Relaxed structures: amorphous Ge40Te37Se23

A learned potential made each cell by melting and quenching, and DFT then relaxed it at 0 K.

A cell of the glass, with its volume free (40 Ge, 23 Se and 37 Te atoms), relaxed in r2SCAN+rVV10:
100
Lattice="14.4554 0 0 0 14.4554 0 0 0 14.4554" pbc="T T T"
Se 13.075 4.902 0.05
Ge 4.613 3.133 0.269
Ge 11.607 7.851 0.287
Te 3.215 10.713 0.617
Ge 1.579 12.796 0.905
Ge 10.995 4.153 0.966
Te 10.499 10.286 1.004
Se 0.085 1.453 1.114
Te 2.212 6.406 1.142
Se 7.351 2.635 1.744
Ge 1.161 9.425 1.745
Ge 7.353 5.035 1.828
Ge 14.278 5.684 1.971
Ge 12.577 0.25 2.124
Ge 2.617 0.446 2.188
Te 9.748 6.1 2.272
Te 14.036 11.631 2.25
Te 10.948 2.303 2.782
Te 3.579 3.312 2.839
Se 6.948 9.911 2.85
Te 5.372 13.878 2.864
Te 13.153 7.819 3.069
Te 9.393 13.607 3.245
Ge 5.716 1.972 3.412
Se 5.946 6.179 3.44
Ge 4.165 11.093 3.745
Te 2.605 8.68 4.001
Ge 8.359 11.4 4.037
Te 0.147 4.157 4.084
Ge 7.888 7.921 4.111
Te 13.564 0.101 4.901
Se 10.016 9.93 4.94
Ge 11.556 12.461 4.914
Ge 13.288 6.173 5.111
Se 2.399 12.395 5.062
Ge 12.354 2.573 5.543
Se 6.332 2.541 5.638
Ge 8.72 3.592 5.576
Te 13.363 10.249 5.621
Ge 1.489 10.355 5.711
Ge 6.035 5.28 5.869
Se 11.071 5.679 5.93
Ge 5.478 10.454 5.954
Te 3.33 5.593 6.088
Se 7.267 12.179 6.091
Te 3.135 1.061 6.605
Te 6.811 8.254 6.607
Se 10.103 1.727 6.703
Ge 0.588 0.693 7.078
Ge 9.174 10.719 7.237
Te 14.374 6.981 7.35
Se 10.909 12.689 7.354
Te 14.048 2.954 7.747
Se 8.423 4.628 7.883
Ge 2.744 3.539 8.002
Ge 11.87 6.466 8.052
Te 2.282 9.485 8.137
Ge 12.893 11.329 8.185
Ge 3.952 7.069 8.344
Te 4.466 11.181 8.29
Se 5.144 4.011 8.61
Se 10.545 8.423 8.55
Ge 10.024 3.113 8.708
Te 0.241 13.319 8.901
Se 5.94 0.394 9.207
Ge 3.251 14.16 9.249
Te 1.952 5.824 9.817
Te 11.707 4.739 9.996
Te 7.735 11.419 10.012
Te 9.571 1.112 10.331
Ge 5.052 2.393 10.278
Te 6.999 7.227 10.393
Se 2.808 1.881 10.704
Ge 11.466 8.823 10.748
Te 13.84 7.85 10.994
Te 11.774 11.385 11.116
Ge 6.204 13.285 11.085
Ge 5.662 9.475 11.536
Te 13.513 2.233 11.611
Te 3.924 12.352 11.732
Ge 5.89 5.504 11.921
Ge 3.489 6.103 11.874
Ge 9.394 12.244 11.965
Se 6.451 3.167 12.057
Ge 11.02 1.851 12.369
Te 9.861 7.721 12.517
Se 3.535 8.336 12.611
Se 0.66 12.952 13.031
Te 7.199 14.411 13.197
Ge 8.957 10.164 13.3
Se 9.785 3.624 13.423
Ge 13.882 0.47 13.482
Te 2.249 4.454 13.591
Te 14.135 8.884 13.661
Se 6.675 9.958 13.775
Te 11.342 14.199 13.993
Ge 12.797 11.358 14.052
Se 3.421 0.828 14.282
Te 6.023 6.333 14.444
Ge 4.992 13.302 14.375

A cell of the glass, with its volume free (40 Ge, 23 Se and 37 Te atoms), relaxed in r2SCAN+rVV10:
100
Lattice="14.6067 0 0 0 14.6067 0 0 0 14.6067" pbc="T T T"
Se 3.023 3.732 0.193
Te 6.792 4.927 0.177
Ge 6.317 2.113 0.693
Te 3.901 11.285 0.687
Te 12.255 1.18 1.242
Te 13.544 12.071 1.164
Te 2.589 7.517 1.277
Ge 0.759 10.024 1.46
Te 10.665 4.941 1.694
Te 13.338 8.18 1.727
Ge 8.233 13.251 1.736
Ge 11.525 10.182 1.837
Ge 2.248 5.104 2.11
Se 5.785 14.025 2.101
Se 7.8 10.789 2.199
Te 14.289 4.652 2.264
Ge 10.04 2.275 2.425
Ge 13.911 2.149 2.987
Se 1.356 0.961 3.159
Se 6.736 2.724 3.4
Ge 9.314 6.059 3.589
Ge 12.685 12.966 3.586
Te 6.686 6.472 3.744
Te 2.413 11.888 3.99
Ge 5.923 0.588 4.149
Te 9.507 13.672 4.139
Ge 0.425 13.605 4.281
Te 3.356 4.594 4.438
Te 10.55 8.167 4.427
Se 13.166 10.722 4.654
Se 12.334 1.805 4.78
Te 0.343 7.987 4.996
Ge 8.045 9.143 5.025
Ge 6.99 4.31 5.241
Se 9.435 4.548 5.514
Se 5.885 11.757 5.474
Ge 7.328 13.734 5.461
Te 3.831 0.975 5.641
Ge 2.466 6.698 5.744
Ge 1.977 9.937 5.668
Se 3.956 8.579 5.839
Te 13.063 5.415 6.189
Te 9.346 11.147 6.677
Ge 0.239 14.17 6.74
Ge 12.931 2.887 6.824
Ge 13.202 11.18 6.979
Ge 10.067 6.673 7.067
Se 12.583 13.461 7.3
Te 7.378 7.582 7.357
Se 7.602 0.164 7.555
Ge 5.536 1.383 7.56
Te 0.61 1.977 7.612
Te 5.984 4.007 7.663
Ge 0.939 10.794 7.744
Se 5.58 11.313 7.74
Se 2.244 5.766 7.945
Te 11.609 9.476 8.211
Ge 7.597 10.075 8.241
Te 10.864 2.295 8.347
Ge 14.504 6.062 8.265
Te 1.824 13.06 8.501
Ge 10.114 4.76 9.051
Ge 13.729 8.212 9.267
Se 4.238 0.631 9.407
Se 1.154 9.409 9.655
Se 14.111 4.314 9.83
Se 5.134 7.585 10.552
Se 7.743 10.676 10.57
Te 11.12 13.793 10.615
Ge 11.997 5.005 10.729
Te 8.001 1.381 10.799
Ge 13.023 1.351 10.873
Te 8.224 4.154 10.903
Te 4.294 3.923 11.092
Se 9.039 7.285 11.081
Ge 5.44 1.586 11.229
Ge 13.346 12.345 11.336
Ge 7.068 8.549 11.468
Ge 10.55 9.276 11.457
Se 3.927 11.341 11.505
Te 1.75 6.233 11.635
Te 1.542 1.85 11.732
Te 12.722 7.47 11.662
Te 12.041 3.269 12.682
Ge 3.842 7.399 12.659
Te 14.306 14.555 12.848
Ge 3.171 9.829 13.23
Te 7.759 12.541 13.225
Te 11.452 12.784 13.205
Ge 0.853 4.036 13.29
Ge 5.119 12.446 13.285
Ge 4.638 5.115 13.449
Se 0.727 9.72 13.394
Te 4.598 0.449 13.465
Ge 9.358 4.086 13.631
Se 6.459 8.726 13.762
Ge 0.353 7.275 14.09
Te 10.337 8.957 14.28
Ge 8.112 10.274 14.54
Te 8.87 1.514 14.561

A cell of the glass, with its volume free (40 Ge, 23 Se and 37 Te atoms), relaxed in r2SCAN+rVV10:
100
Lattice="14.4797 0 0 0 14.4797 0 0 0 14.4797" pbc="T T T"
Ge 8.629 7.95 0.04
Ge 5.076 7.625 0.313
Ge 8.017 11.456 0.316
Te 9.975 13.371 0.426
Te 9.909 5.763 0.719
Te 13.799 6.605 0.846
Te 1.464 10.827 1.125
Ge 3.894 4.98 1.474
Ge 13.326 11.814 1.576
Se 3.179 7.338 1.69
Te 5.508 12.843 1.685
Ge 2.917 13.726 1.691
Te 6.892 8.647 1.843
Se 13.644 14.292 1.793
Se 3.859 1.669 1.915
Ge 8.478 0.507 2.156
Te 10.675 2.295 2.17
Te 7.792 3.574 2.772
Se 11.512 8.71 2.767
Se 1.44 4.583 3.152
Ge 10.661 6.503 3.172
Ge 2.015 2.328 3.381
Ge 0.349 0.541 3.692
Te 5.461 4.991 3.773
Se 12.521 5.181 3.953
Ge 1.609 10.688 4.047
Te 8.617 11.053 3.953
Ge 6.188 11.944 4.012
Se 2.221 13.487 4.135
Se 4.722 10.013 4.157
Se 0.824 8.041 4.304
Te 13.419 11.563 4.339
Ge 5.586 2.291 4.534
Ge 13.11 8.985 4.518
Te 9.673 13.825 4.501
Ge 10.795 1.876 4.752
Se 9.109 6.516 4.963
Ge 9.088 4 5.127
Ge 2.684 4.806 5.291
Se 3.001 2.33 5.604
Te 13.333 1.459 5.665
Te 5.793 13.63 5.993
Ge 12.652 5.804 6.267
Ge 4.54 9.707 6.514
Te 7.053 3.288 6.777
Ge 8.3 13.93 6.8
Te 12.313 8.343 6.905
Te 4.014 7.168 7.028
Ge 1.105 7.899 6.969
Te 2.287 10.816 7.14
Te 0.546 5.13 7.154
Te 11.111 4.345 7.782
Se 6.351 10.584 7.761
Te 9.455 11.72 7.782
Te 7.703 6.791 8.006
Te 13.397 11.974 7.992
Ge 8.702 1.584 8.239
Te 2.563 14.054 8.401
Se 4.075 3.158 8.938
Ge 11.278 12.876 9.24
Se 11.368 0.782 9.325
Ge 9.756 6.045 9.374
Ge 7.056 8.922 9.42
Ge 0.313 13.487 9.564
Se 6.924 0.568 9.813
Te 4.539 7.952 9.778
Ge 3.037 10.335 9.787
Ge 2.63 1.573 10.06
Te 11.034 8.189 10.223
Te 1.031 8.487 10.189
Te 0.319 2.72 10.306
Ge 11.459 3.455 10.809
Ge 13.238 10.432 10.816
Te 5.239 4.291 10.905
Ge 8.65 13.437 10.89
Ge 13.381 0.608 11.062
Se 9.258 4.462 11.098
Te 13.182 5.658 11.445
Se 0.86 11.919 11.431
Ge 8.757 9.737 11.535
Se 11.428 12.214 11.503
Ge 6.048 1.938 11.653
Te 3.843 0.591 12.229
Te 6.882 12.014 12.31
Se 7.68 7.624 12.386
Se 2.429 5.611 12.647
Ge 2.045 7.959 12.568
Te 4.298 9.236 12.803
Ge 9.42 0.475 12.851
Ge 11.767 7.432 13.018
Te 11.662 1.906 13.061
Te 0.241 13.764 13.113
Se 13.102 9.691 13.263
Ge 0.256 4.999 13.462
Te 7.6 2.213 13.715
Se 9.943 9.889 14.12
Ge 3.314 2.989 14.238
Se 5.827 5.472 14.276
Ge 0.503 8.716 14.334
Te 0.623 2.614 14.435

A cell of the glass, with its volume free (40 Ge, 23 Se and 37 Te atoms), relaxed in r2SCAN+rVV10:
100
Lattice="14.5388 0 0 0 14.5388 0 0 0 14.5388" pbc="T T T"
Se 3.249 7.613 0.002
Se 3.15 11.072 0.139
Ge 7.318 5.272 0.359
Se 7.92 10.722 0.416
Ge 11.704 12.915 0.58
Se 3.754 0.103 0.659
Te 4.523 3.871 0.749
Te 9.606 7.182 0.675
Te 13.791 7.5 0.958
Se 13.781 11.494 1.302
Ge 12.033 9.655 1.636
Ge 9.227 0.436 1.709
Te 11.059 2.323 1.748
Ge 5.749 13.826 1.717
Te 6.201 7.917 2.262
Se 14.139 0.65 2.436
Te 6.971 1.483 2.496
Te 1.614 9.265 2.748
Ge 7.261 10.354 2.69
Te 9.776 5.819 3.126
Te 10.327 13.013 3.077
Te 2.14 5.475 3.36
Ge 13.88 5.602 3.405
Ge 0.277 11.375 3.46
Te 5.611 12.137 3.64
Te 3.362 1.695 3.717
Se 2.14 12.738 3.84
Ge 12.128 0.709 3.88
Ge 1.207 0.361 4.132
Ge 7.991 7.388 4.155
Ge 1.943 7.659 4.836
Te 8.738 9.782 4.884
Te 5.57 4.168 5.048
Te 4.711 8.535 5.135
Te 13.358 3.528 5.205
Se 13.203 11.534 5.179
Te 13.495 7.538 5.389
Ge 2.855 3.745 5.463
Ge 9.917 2.256 5.756
Ge 6.336 6.54 5.762
Te 7.543 0.521 5.886
Se 9.218 4.601 6.349
Ge 4.769 14.163 6.419
Te 0.072 0.638 6.476
Ge 0.133 12.605 6.827
Ge 13.829 5.424 6.888
Te 10.043 8.24 7.246
Te 2.413 11.499 7.335
Ge 1.65 8.062 7.393
Ge 6.391 2.924 7.642
Te 9.86 12.305 7.649
Te 1.701 5.42 7.9
Te 3.955 1.703 8.003
Te 4.306 8.704 8.031
Te 10.992 1.882 8.223
Ge 6.232 6.851 8.202
Ge 7.86 13.936 8.214
Ge 12.77 9.959 8.298
Ge 10.468 4.41 8.378
Te 5.763 12.446 8.351
Se 12.479 5.611 8.841
Se 13.525 12.379 8.904
Ge 8.339 7.805 9.121
Se 5.402 4.907 9.181
Te 0.254 8.707 9.705
Ge 1.293 11.3 9.923
Ge 9.787 11.254 10.022
Te 7.71 1.238 10.105
Ge 5.065 0.433 10.269
Te 9.364 5.713 10.511
Se 11.525 9.66 10.469
Se 0.868 2.304 10.712
Te 7.699 9.804 10.707
Ge 13.438 0.657 11.034
Te 3.676 9.588 11.173
Ge 7.08 4.213 11.307
Se 10.513 12.981 11.428
Te 2.467 5.49 11.462
Ge 14.184 4.282 11.714
Se 2.368 13.814 11.738
Se 4.56 2.502 11.806
Te 11.564 2.598 11.801
Ge 12.544 11.546 11.983
Ge 2.097 7.934 12.405
Se 5.937 12.713 12.417
Ge 2.276 1.623 12.748
Se 6.36 6.394 12.665
Te 14.169 8.569 12.728
Ge 4.211 5.634 13.443
Se 13.816 0.019 13.485
Ge 3.75 12.98 13.455
Se 8.257 3.383 13.628
Ge 4.882 9.595 13.694
Ge 6.044 1.992 13.921
Se 11.172 10.634 14.013
Se 9.024 14.308 13.984
Ge 12.719 2.027 14.062
Te 0.055 3.797 14.416
Te 11.909 5.684 14.424
Ge 7.161 12.882 14.452

A cell of the glass, with its volume free (40 Ge, 23 Se and 37 Te atoms), relaxed in r2SCAN+rVV10:
100
Lattice="14.6497 0 0 0 14.6497 0 0 0 14.6497" pbc="T T T"
Se 11.999 4.523 0.007
Ge 9.924 8.048 0.121
Ge 12.372 10.751 0.083
Te 3.618 5.472 0.169
Te 7.663 4.572 0.279
Te 10.284 12.412 0.338
Te 13.429 0.737 0.398
Ge 1.506 1.175 0.404
Te 5.934 12.123 0.363
Ge 0.842 5.533 0.564
Ge 9.998 5.65 0.701
Se 0.836 8.196 0.718
Ge 3.359 8.418 0.696
Se 12.039 8.61 1.047
Te 14.481 11.884 1.208
Te 2.905 13.801 1.195
Ge 12.123 2.724 1.567
Te 8.085 8.962 1.739
Te 9.963 1.321 1.964
Se 1.803 2.911 1.982
Se 5.998 1.598 2.153
Ge 7.975 2.962 2.275
Se 10.418 5.719 3.061
Ge 0.716 8.251 3.179
Se 3.657 6.005 3.49
Ge 0.658 1.452 3.634
Te 14.19 5.771 3.591
Ge 8.79 7.359 3.665
Ge 13.597 11.619 3.663
Te 2.734 9.874 3.755
Se 11.615 12.907 3.88
Te 13.062 3.054 3.995
Se 13.349 9.317 4.123
Ge 6.231 0.693 4.36
Se 6.833 6.207 4.396
Te 6.63 10.415 4.433
Se 8.335 14.218 4.4
Ge 7.763 4.031 4.553
Ge 1.81 5.25 4.748
Se 4.48 14.003 5.149
Ge 3.779 7.823 5.185
Se 0.568 12.384 5.359
Se 9.68 8.503 5.54
Te 2.063 2.757 5.58
Se 6.097 2.719 5.698
Ge 7.683 12.425 5.881
Ge 0.964 9.928 6.315
Ge 11.501 13.276 6.253
Te 9.659 4.03 6.431
Se 11.326 0.979 6.541
Ge 5.954 8.789 6.456
Se 2.001 6.748 6.593
Ge 10.439 6.654 6.872
Te 12.937 7.174 6.876
Se 9.725 11.953 7.15
Ge 5.795 13.459 7.225
Ge 13.671 12.664 7.275
Ge 0.234 4.084 7.448
Ge 13.183 1.988 7.831
Te 5.056 10.982 7.997
Ge 7.482 3.415 8.203
Se 5.01 5.77 8.321
Te 13.758 10.447 8.507
Te 2.24 11.003 8.499
Te 0.202 14.643 8.611
Te 8.273 0.817 8.814
Ge 4.682 3.284 8.953
Te 7.946 8.732 9.08
Te 13.319 5.792 9.182
Ge 9.819 6.9 9.271
Te 1.85 3.404 9.542
Te 4.584 14.495 9.732
Se 11.902 2.759 9.751
Ge 6.575 6.614 9.832
Se 1.885 7.737 9.901
Ge 10.459 0.939 10.307
Te 11.514 13.175 10.27
Te 8.505 4.879 10.429
Ge 3.632 9.197 10.868
Ge 1.888 5.654 11.002
Te 11.611 7.446 11.047
Te 7.873 12.352 11.103
Ge 6.92 0.243 11.203
Ge 13.788 14.343 11.201
Te 5.314 3.24 11.596
Te 5.524 7.435 12.079
Te 3.577 13.401 12.136
Te 13.018 10.395 12.243
Te 0.458 12.21 12.19
Ge 3.964 5.34 12.278
Te 9.34 8.86 12.405
Ge 13.985 2.19 12.524
Ge 5.067 11.106 12.521
Te 14.54 5.436 12.617
Te 9.843 1.295 12.807
Se 1.799 1.811 12.811
Ge 11.599 13.942 13.11
Se 2.895 9.813 13.26
Ge 8.157 11.296 13.537
Ge 4.984 14.573 14.241

A cell of the glass, with its volume free (40 Ge, 23 Se and 37 Te atoms), relaxed in r2SCAN+rVV10:
100
Lattice="14.6475 0 0 0 14.6475 0 0 0 14.6475" pbc="T T T"
Ge 13.183 7.096 0.298
Te 2.82 9.77 0.292
Te 7.172 12.264 0.379
Te 10.787 10.255 0.452
Se 5.853 7.347 0.736
Te 14.474 0.553 0.978
Ge 2.408 0.909 1.063
Ge 5.762 5.016 1.592
Ge 9.051 7.023 1.603
Te 10.872 2.713 1.821
Te 3.669 13.434 1.864
Ge 0.828 4.441 2.036
Te 6.546 1.222 2.099
Se 2.803 3.006 2.166
Se 1.603 6.691 2.175
Ge 8.474 2.897 2.84
Te 11.661 6.948 2.831
Ge 5.921 8.091 2.964
Te 10.94 12.956 3.034
Se 7.936 5.209 3.055
Te 0.574 10.874 3.159
Te 4.823 10.386 3.395
Ge 11.929 4.453 3.471
Se 8.199 8.397 3.549
Se 14.179 3.765 3.922
Se 4.819 6.488 4.424
Ge 2.509 7.118 4.351
Ge 2.498 9.637 4.44
Se 1.008 0.277 4.561
Ge 0.109 12.732 4.904
Ge 9.149 13.57 4.878
Ge 7.099 0.439 5.022
Se 8.392 2.521 5.181
Ge 12.304 12.608 5.204
Te 4.657 13.097 5.211
Te 8.098 11.266 5.767
Te 11.076 3.892 5.907
Ge 2.902 0.144 6.071
Se 12.02 10.414 6.053
Ge 1.462 5.868 6.303
Te 4.121 2.376 6.595
Se 14.055 7.127 6.598
Ge 7.185 8.102 6.644
Te 10.949 14.256 6.733
Se 2.462 10.097 6.796
Te 6.785 5.366 7.144
Ge 0.987 11.955 7.059
Ge 13.035 5.076 7.229
Te 0.46 3.388 7.405
Ge 6.176 12.396 7.444
Se 7.355 14.64 7.444
Ge 10.199 11.265 7.589
Se 1.97 13.869 8.054
Te 9.497 8.517 8.231
Ge 9.204 5.317 8.355
Te 2.879 6.669 8.5
Ge 5.762 1.583 8.677
Te 13.37 1.513 8.793
Te 5.658 9.072 8.834
Te 9.126 2.614 8.933
Te 13.824 11.484 8.876
Ge 2.726 4.008 9.203
Se 12.188 5.346 9.497
Ge 5.804 6.279 9.569
Ge 11.577 3.046 9.84
Se 4.531 14.322 9.817
Ge 0.407 6.264 10.008
Ge 7.885 9.623 10.03
Te 7.9 12.239 9.984
Se 11.212 14.004 10.624
Te 5.09 3.681 10.815
Te 8.285 6.132 10.818
Te 2.917 10.953 10.766
Te 11.527 10.017 10.916
Ge 0.627 12.261 10.969
Se 1.422 4.353 11.325
Te 1.138 0.2 11.352
Ge 7.95 3.525 11.434
Ge 10.055 12.09 11.431
Ge 5.265 14.365 12.04
Te 4.392 7.345 12.086
Te 0.034 8.06 12.062
Se 7.993 9.206 12.438
Te 11.378 2.931 12.453
Ge 2.394 8.987 12.495
Se 7.352 0.701 12.556
Ge 11.773 0.373 12.683
Ge 3.504 4.884 12.798
Ge 10.338 8.861 12.934
Te 5.294 11.867 13.001
Se 14.088 11.919 13.043
Ge 14.08 14.313 13.226
Te 3.689 1.534 13.35
Te 11.11 6.44 13.263
Ge 9.543 12.215 13.881
Se 6.935 4.237 14.037
Ge 2.766 12.337 14.176
Ge 6.234 2.015 14.278
Se 10.384 14.38 14.514
Te 14.031 4.511 14.581
